Relaxed structures from a DFT study of cyclo[CH(SiCl)CHCHCHCH] adsorbed on Co/Si-terminated CoSi(100)

They can include metastable forms and reference structures, such as a clean host or a free molecule. Learned potentials proposed many of the starting structures, and made any amorphous part.

A slab (C5ClCo48H5Si49), relaxed in rev-vdW-DF2 with the first 48 atoms held:
108
Lattice="12.4992 0 0 -3.1248 9.3744 0 0 0 25" pbc="T T F"
Co 0 2.219 6
Co 6.25 2.219 6
Co 3.125 5.344 6
Co 9.374 5.344 6
Co 0 8.469 6
Co 6.25 8.469 6
Si 0.983 0 6.055
Si 7.232 0 6.055
Si 4.107 3.125 6.055
Si 10.357 3.125 6.055
Si 0.983 6.25 6.055
Si 7.232 6.25 6.055
Si 4.687 0.58 6.874
Si 10.937 0.58 6.874
Co 2.468 1.562 6.929
Co 8.718 1.562 6.929
Si 1.562 3.704 6.874
Si 7.812 3.704 6.874
Co -0.657 4.687 6.929
Co 5.593 4.687 6.929
Si -1.562 6.829 6.874
Si 4.687 6.829 6.874
Co 2.468 7.812 6.929
Co 8.718 7.812 6.929
Co 4.687 2.468 8.21
Co 10.937 2.468 8.21
Co 1.562 5.593 8.21
Co 7.812 5.593 8.21
Co -1.562 8.718 8.21
Co 4.687 8.718 8.21
Si 0.58 1.562 8.264
Si 6.829 1.562 8.264
Si 3.704 4.687 8.264
Si 9.954 4.687 8.264
Si 0.58 7.812 8.264
Si 6.829 7.812 8.264
Co 5.344 0 9.139
Co 11.594 0 9.139
Si 3.125 0.983 9.084
Si 9.374 0.983 9.084
Co 2.219 3.125 9.139
Co 8.469 3.125 9.139
Si 0 4.107 9.084
Si 6.25 4.107 9.084
Co -0.906 6.25 9.139
Co 5.344 6.25 9.139
Si 3.125 7.232 9.084
Si 9.374 7.232 9.084
Co 0.018 2.203 10.41
Co 6.268 2.235 10.433
Co 3.135 5.344 10.428
Co 9.381 5.326 10.425
Co 0.011 8.465 10.415
Co 6.261 8.481 10.432
Si 7.239 0.028 10.496
Si 4.111 3.132 10.492
Si 10.351 3.111 10.5
Si 0.978 6.244 10.482
Si 7.236 6.25 10.48
Si -2.135 9.37 10.495
Si 4.7 0.576 11.303
Si 10.955 0.559 11.292
Co 2.503 1.524 11.32
Si 1.566 3.667 11.298
Si 7.83 3.703 11.346
Co -0.652 4.642 11.303
Co 5.582 4.72 11.319
Si -1.55 6.804 11.292
Si 4.69 6.849 11.308
Co 2.474 7.809 11.294
Co 8.752 7.764 11.295
Co 8.718 1.566 11.406
Co 10.983 2.445 12.593
Co 4.731 2.502 12.619
Co 1.57 5.57 12.586
Co 7.838 5.616 12.61
Co -1.488 8.72 12.606
Co 4.766 8.753 12.652
Si 6.835 1.611 12.809
Si 3.723 4.661 12.849
Si 6.874 7.785 12.808
Si 0.618 1.541 12.851
Si 9.95 4.636 12.854
Si 0.605 7.784 12.857
Co 8.544 9.273 13.349
Co 2.221 3.048 13.415
Si 6.255 4.162 13.438
Co -0.918 6.167 13.386
Si 3.091 7.111 13.372
Si 3.258 0.928 13.493
Si 0.078 4.032 13.456
Co 5.259 6.264 13.536
Si 9.494 7.152 13.454
Co 2.272 9.276 13.458
Si 9.571 0.842 13.59
Co 8.399 3.074 13.68
Si 4.047 8.976 14.812
C 9.425 1.17 15.518
C 7.399 2.38 15.535
C 9.652 2.66 15.489
H 10.642 3.108 15.547
H 6.341 2.607 15.689
C 8.44 3.356 15.684
Cl 5.089 7.203 15.796
C 7.939 1.011 15.871
H 8.326 4.405 15.953
H 10.127 0.578 16.122
H 7.778 0.789 16.945

A slab (C5ClCo48H5Si49), relaxed in rev-vdW-DF2 with the first 48 atoms held:
108
Lattice="12.4992 0 0 -3.1248 9.3744 0 0 0 25" pbc="T T F"
Co 0 2.219 6
Co 6.25 2.219 6
Co 3.125 5.344 6
Co 9.374 5.344 6
Co 0 8.469 6
Co 6.25 8.469 6
Si 0.983 0 6.055
Si 7.232 0 6.055
Si 4.107 3.125 6.055
Si 10.357 3.125 6.055
Si 0.983 6.25 6.055
Si 7.232 6.25 6.055
Si 4.687 0.58 6.874
Si 10.937 0.58 6.874
Co 2.468 1.562 6.929
Co 8.718 1.562 6.929
Si 1.562 3.704 6.874
Si 7.812 3.704 6.874
Co -0.657 4.687 6.929
Co 5.593 4.687 6.929
Si -1.562 6.829 6.874
Si 4.687 6.829 6.874
Co 2.468 7.812 6.929
Co 8.718 7.812 6.929
Co 4.687 2.468 8.21
Co 10.937 2.468 8.21
Co 1.562 5.593 8.21
Co 7.812 5.593 8.21
Co -1.562 8.718 8.21
Co 4.687 8.718 8.21
Si 0.58 1.562 8.264
Si 6.829 1.562 8.264
Si 3.704 4.687 8.264
Si 9.954 4.687 8.264
Si 0.58 7.812 8.264
Si 6.829 7.812 8.264
Co 5.344 0 9.139
Co 11.594 0 9.139
Si 3.125 0.983 9.084
Si 9.374 0.983 9.084
Co 2.219 3.125 9.139
Co 8.469 3.125 9.139
Si 0 4.107 9.084
Si 6.25 4.107 9.084
Co -0.906 6.25 9.139
Co 5.344 6.25 9.139
Si 3.125 7.232 9.084
Si 9.374 7.232 9.084
Co 0.012 2.222 10.425
Co 6.264 2.218 10.419
Co 3.144 5.338 10.431
Co 9.392 5.341 10.431
Co 0.013 8.456 10.421
Co 6.251 8.472 10.436
Si 7.231 0.002 10.505
Si 4.11 3.118 10.49
Si 10.364 3.12 10.488
Si 0.992 6.252 10.489
Si 7.234 6.261 10.468
Si -2.141 9.372 10.479
Si 4.692 0.542 11.302
Si 10.922 0.58 11.307
Co 2.482 1.522 11.309
Co 8.712 1.574 11.346
Si 1.588 3.688 11.292
Si 7.831 3.709 11.283
Co -0.625 4.684 11.325
Co 5.615 4.679 11.313
Si -1.538 6.812 11.329
Si 4.704 6.81 11.342
Co 2.49 7.771 11.319
Co 8.722 7.797 11.29
Co 4.711 2.442 12.595
Co 10.967 2.479 12.618
Co 1.62 5.605 12.613
Co 7.895 5.624 12.621
Co -1.53 8.718 12.586
Co 4.723 8.732 12.633
Si 0.607 1.521 12.846
Si 10.036 4.637 12.762
Si 6.834 7.814 12.803
Si 6.877 1.509 12.894
Si 3.729 4.665 12.855
Si 0.582 7.756 12.879
Co 2.223 3.051 13.392
Si 6.269 3.943 13.362
Si 0.131 4.021 13.429
Si 9.42 7.246 13.439
Co 2.203 9.294 13.408
Co 8.422 9.338 13.41
Si 3.209 0.9 13.469
Si 9.429 0.998 13.534
Co 8.431 3.17 13.495
Co 5.399 6.107 13.507
Si 3.228 7.183 13.485
Co -0.936 6.113 13.591
Si 8.206 5.02 14.799
C -1.512 5.392 15.555
C -0.773 6.608 15.645
H -1.082 4.41 15.752
Cl 6.37 5.861 15.794
H 0.306 6.669 15.794
C 9.572 5.652 16.033
C -1.693 7.65 16.074
H -1.428 8.704 16.161
C 9.557 7.133 16.272
H 8.67 7.688 16.574
H 9.369 5.08 16.959

A slab (C5ClCo48H5Si49), relaxed in rev-vdW-DF2 with the first 48 atoms held:
108
Lattice="12.4992 0 0 -3.1248 9.3744 0 0 0 25" pbc="T T F"
Co 0 2.219 6
Co 6.25 2.219 6
Co 3.125 5.344 6
Co 9.374 5.344 6
Co 0 8.469 6
Co 6.25 8.469 6
Si 0.983 0 6.055
Si 7.232 0 6.055
Si 4.107 3.125 6.055
Si 10.357 3.125 6.055
Si 0.983 6.25 6.055
Si 7.232 6.25 6.055
Si 4.687 0.58 6.874
Si 10.937 0.58 6.874
Co 2.468 1.562 6.929
Co 8.718 1.562 6.929
Si 1.562 3.704 6.874
Si 7.812 3.704 6.874
Co -0.657 4.687 6.929
Co 5.593 4.687 6.929
Si -1.562 6.829 6.874
Si 4.687 6.829 6.874
Co 2.468 7.812 6.929
Co 8.718 7.812 6.929
Co 4.687 2.468 8.21
Co 10.937 2.468 8.21
Co 1.562 5.593 8.21
Co 7.812 5.593 8.21
Co -1.562 8.718 8.21
Co 4.687 8.718 8.21
Si 0.58 1.562 8.264
Si 6.829 1.562 8.264
Si 3.704 4.687 8.264
Si 9.954 4.687 8.264
Si 0.58 7.812 8.264
Si 6.829 7.812 8.264
Co 5.344 0 9.139
Co 11.594 0 9.139
Si 3.125 0.983 9.084
Si 9.374 0.983 9.084
Co 2.219 3.125 9.139
Co 8.469 3.125 9.139
Si 0 4.107 9.084
Si 6.25 4.107 9.084
Co -0.906 6.25 9.139
Co 5.344 6.25 9.139
Si 3.125 7.232 9.084
Si 9.374 7.232 9.084
Co 0.018 2.206 10.422
Co 6.26 2.232 10.428
Co 3.136 5.34 10.43
Co 9.387 5.333 10.422
Co 0.009 8.466 10.42
Co 6.263 8.472 10.433
Si 7.232 0.013 10.482
Si 4.109 3.129 10.495
Si 10.358 3.125 10.486
Si 0.977 6.245 10.487
Si 7.24 6.245 10.487
Si -2.132 9.368 10.499
Si 4.703 0.569 11.316
Si 10.966 0.559 11.288
Co 2.504 1.524 11.331
Co 8.714 1.561 11.34
Si 1.568 3.671 11.303
Si 7.839 3.699 11.331
Co -0.648 4.651 11.308
Co 5.591 4.708 11.33
Si -1.553 6.807 11.302
Si 4.692 6.833 11.31
Co 2.473 7.804 11.301
Co 8.754 7.769 11.302
Co 4.721 2.499 12.624
Co 10.979 2.467 12.587
Co 1.577 5.575 12.594
Co 7.854 5.59 12.617
Co -1.496 8.726 12.622
Co 4.776 8.743 12.631
Si 0.609 1.532 12.85
Si 6.822 1.607 12.784
Si 3.724 4.655 12.848
Si 6.889 7.754 12.807
Si 9.97 4.617 12.898
Si 0.613 7.799 12.87
Si 9.519 0.882 13.435
Co 2.211 3.048 13.421
Si 6.293 4.12 13.447
Co -0.917 6.181 13.395
Si 3.105 7.117 13.384
Co 8.485 9.29 13.386
Si 3.264 0.926 13.507
Si 0.074 4.045 13.467
Co 5.274 6.245 13.533
Si 9.483 7.164 13.47
Co 2.314 9.281 13.482
Co 8.454 2.964 13.6
Si 4.151 9.049 14.814
C 7.704 2.425 15.57
H 6.717 2.865 15.723
C 8.919 3.157 15.673
H 8.984 4.237 15.812
Cl 5.107 7.184 15.758
C 7.943 1.012 16.069
C 9.947 2.229 16.134
H 11.002 2.487 16.235
C 9.414 0.995 16.353
H 9.958 0.105 16.667
H 7.342 0.819 16.98

A slab (C5ClCo48H5Si49), relaxed in rev-vdW-DF2 with the first 48 atoms held:
108
Lattice="12.4992 0 0 -3.1248 9.3744 0 0 0 25" pbc="T T F"
Co 0 2.219 6
Co 6.25 2.219 6
Co 3.125 5.344 6
Co 9.374 5.344 6
Co 0 8.469 6
Co 6.25 8.469 6
Si 0.983 0 6.055
Si 7.232 0 6.055
Si 4.107 3.125 6.055
Si 10.357 3.125 6.055
Si 0.983 6.25 6.055
Si 7.232 6.25 6.055
Si 4.687 0.58 6.874
Si 10.937 0.58 6.874
Co 2.468 1.562 6.929
Co 8.718 1.562 6.929
Si 1.562 3.704 6.874
Si 7.812 3.704 6.874
Co -0.657 4.687 6.929
Co 5.593 4.687 6.929
Si -1.562 6.829 6.874
Si 4.687 6.829 6.874
Co 2.468 7.812 6.929
Co 8.718 7.812 6.929
Co 4.687 2.468 8.21
Co 10.937 2.468 8.21
Co 1.562 5.593 8.21
Co 7.812 5.593 8.21
Co -1.562 8.718 8.21
Co 4.687 8.718 8.21
Si 0.58 1.562 8.264
Si 6.829 1.562 8.264
Si 3.704 4.687 8.264
Si 9.954 4.687 8.264
Si 0.58 7.812 8.264
Si 6.829 7.812 8.264
Co 5.344 0 9.139
Co 11.594 0 9.139
Si 3.125 0.983 9.084
Si 9.374 0.983 9.084
Co 2.219 3.125 9.139
Co 8.469 3.125 9.139
Si 0 4.107 9.084
Si 6.25 4.107 9.084
Co -0.906 6.25 9.139
Co 5.344 6.25 9.139
Si 3.125 7.232 9.084
Si 9.374 7.232 9.084
Co 0.03 2.223 10.432
Co 6.251 2.207 10.426
Co 3.13 5.337 10.432
Co 9.377 5.338 10.42
Co 0.02 8.488 10.417
Co 6.268 8.465 10.417
Si 0.994 0.019 10.503
Si 4.093 3.114 10.522
Si 10.365 3.127 10.478
Si 7.226 6.249 10.495
Si 0.986 6.259 10.482
Si 4.117 9.359 10.476
Si 4.705 0.571 11.304
Si 10.96 0.567 11.292
Co 8.769 1.536 11.291
Si 7.816 3.699 11.296
Co 5.585 4.646 11.312
Co -0.659 4.678 11.281
Si -1.563 6.822 11.29
Si 4.682 6.804 11.307
Co 2.477 7.798 11.322
Co 8.736 7.785 11.302
Co 2.495 1.568 11.429
Si 1.582 3.697 11.353
Co 10.993 2.501 12.6
Co 1.587 5.632 12.593
Co 7.846 5.607 12.611
Co -1.518 8.708 12.594
Co 4.747 8.716 12.585
Si 6.91 1.515 12.691
Co 4.732 2.426 12.709
Si 0.611 1.573 12.829
Si 3.697 4.674 12.892
Si 9.965 4.672 12.856
Si 0.643 7.789 12.893
Si 6.871 7.789 12.858
Co 8.454 3.041 13.396
Si 0.022 4.133 13.41
Si 6.313 4.075 13.441
Co -0.933 6.216 13.403
Co 5.324 6.196 13.402
Co 2.311 9.339 13.433
Co 8.473 9.328 13.387
Si 9.497 0.925 13.453
Si 3.221 7.208 13.52
Si 9.455 7.197 13.464
Si 3.183 0.751 13.587
Co 2.138 3.158 13.693
Si 5.369 1.617 14.891
C 2.719 1.122 15.448
C 1.496 1.999 15.366
H 0.485 1.597 15.462
C 3.24 3.439 15.628
C 1.83 3.353 15.687
H 3.798 4.364 15.793
C 3.836 2.079 15.924
H 2.619 0.198 16.038
H 1.144 4.147 15.984
Cl 7.05 2.273 16.072
H 4.035 1.98 17.009

A slab (C5ClCo48H5Si49), relaxed in rev-vdW-DF2 with the first 48 atoms held:
108
Lattice="12.4992 0 0 -3.1248 9.3744 0 0 0 25" pbc="T T F"
Co 0 2.219 6
Co 6.25 2.219 6
Co 3.125 5.344 6
Co 9.374 5.344 6
Co 0 8.469 6
Co 6.25 8.469 6
Si 0.983 0 6.055
Si 7.232 0 6.055
Si 4.107 3.125 6.055
Si 10.357 3.125 6.055
Si 0.983 6.25 6.055
Si 7.232 6.25 6.055
Si 4.687 0.58 6.874
Si 10.937 0.58 6.874
Co 2.468 1.562 6.929
Co 8.718 1.562 6.929
Si 1.562 3.704 6.874
Si 7.812 3.704 6.874
Co -0.657 4.687 6.929
Co 5.593 4.687 6.929
Si -1.562 6.829 6.874
Si 4.687 6.829 6.874
Co 2.468 7.812 6.929
Co 8.718 7.812 6.929
Co 4.687 2.468 8.21
Co 10.937 2.468 8.21
Co 1.562 5.593 8.21
Co 7.812 5.593 8.21
Co -1.562 8.718 8.21
Co 4.687 8.718 8.21
Si 0.58 1.562 8.264
Si 6.829 1.562 8.264
Si 3.704 4.687 8.264
Si 9.954 4.687 8.264
Si 0.58 7.812 8.264
Si 6.829 7.812 8.264
Co 5.344 0 9.139
Co 11.594 0 9.139
Si 3.125 0.983 9.084
Si 9.374 0.983 9.084
Co 2.219 3.125 9.139
Co 8.469 3.125 9.139
Si 0 4.107 9.084
Si 6.25 4.107 9.084
Co -0.906 6.25 9.139
Co 5.344 6.25 9.139
Si 3.125 7.232 9.084
Si 9.374 7.232 9.084
Co 0.01 2.224 10.435
Co 6.255 2.214 10.422
Co 3.143 5.334 10.421
Co 9.384 5.353 10.431
Co 0.012 8.456 10.422
Co 6.262 8.467 10.431
Si 4.114 3.119 10.499
Si 10.36 3.137 10.482
Si 0.984 6.249 10.484
Si 7.232 6.256 10.494
Si -2.136 9.37 10.489
Si 4.103 9.37 10.486
Si 4.693 0.56 11.303
Si 10.945 0.584 11.314
Co 2.5 1.522 11.301
Co 8.725 1.554 11.304
Si 1.586 3.687 11.287
Si 7.822 3.695 11.31
Co 5.623 4.65 11.328
Co -0.656 4.688 11.346
Si -1.541 6.825 11.318
Si 4.695 6.799 11.305
Co 2.48 7.777 11.309
Co 8.716 7.831 11.335
Co 4.743 2.48 12.623
Co 11.019 2.501 12.646
Co 1.608 5.601 12.586
Co 7.84 5.623 12.621
Co -1.522 8.703 12.618
Co 4.7 8.704 12.597
Si 0.642 1.503 12.814
Si 9.938 4.727 12.759
Si 6.849 1.544 12.854
Si 3.732 4.662 12.853
Si 0.597 7.757 12.854
Si 6.851 7.781 12.855
Si 9.357 0.863 13.389
Co 2.215 3.059 13.388
Si 0.126 4.034 13.45
Co 5.338 6.176 13.421
Co 2.2 9.306 13.402
Si 3.219 0.928 13.473
Co 8.542 3.026 13.474
Si 6.375 4.05 13.504
Si 3.202 7.17 13.472
Si 9.414 7.23 13.466
Co 8.408 9.364 13.536
Co -0.937 6.135 13.587
Si 10.356 2.771 14.814
C -0.533 5.134 15.477
C -1.062 6.474 15.609
H 0.522 4.966 15.714
Cl 11.395 0.942 15.756
H -0.428 7.345 15.79
C 10.943 4.16 16.062
C 10.112 6.351 16.23
C 9.813 5.051 16.473
H 9.47 7.204 16.46
H -1.118 3.604 16.911
H 8.867 4.677 16.861
